Relaxed crystal structures

FeO (C2/m), relaxed in r2SCAN+U:
{"group": "C2/m", "cell": {"a": 5.26, "b": 2.982, "c": 5.357, "beta": 98.53}, "sites": [["Fe", "2a", 0, 0, 0], ["Fe", "2c", 0, 0, 0.5], ["O", "4i", 0.3243, 0, 0.2497]]}

Fe2SiO4F (C2/c), relaxed in PBE+U:
{"group": "C2/c", "cell": {"a": 7.585, "b": 7.589, "c": 7.808, "beta": 119.58}, "sites": [["Fe", "4b", 0, 0.5, 0], ["Fe", "4c", 0.25, 0.25, 0], ["Si", "4e", 0, 0.1286, 0.25], ["F", "4e", 0, 0.6148, 0.25], ["O", "8f", 0.1976, 0.002, 0.3831], ["O", "8f", 0.0482, 0.2538, 0.1058]]}
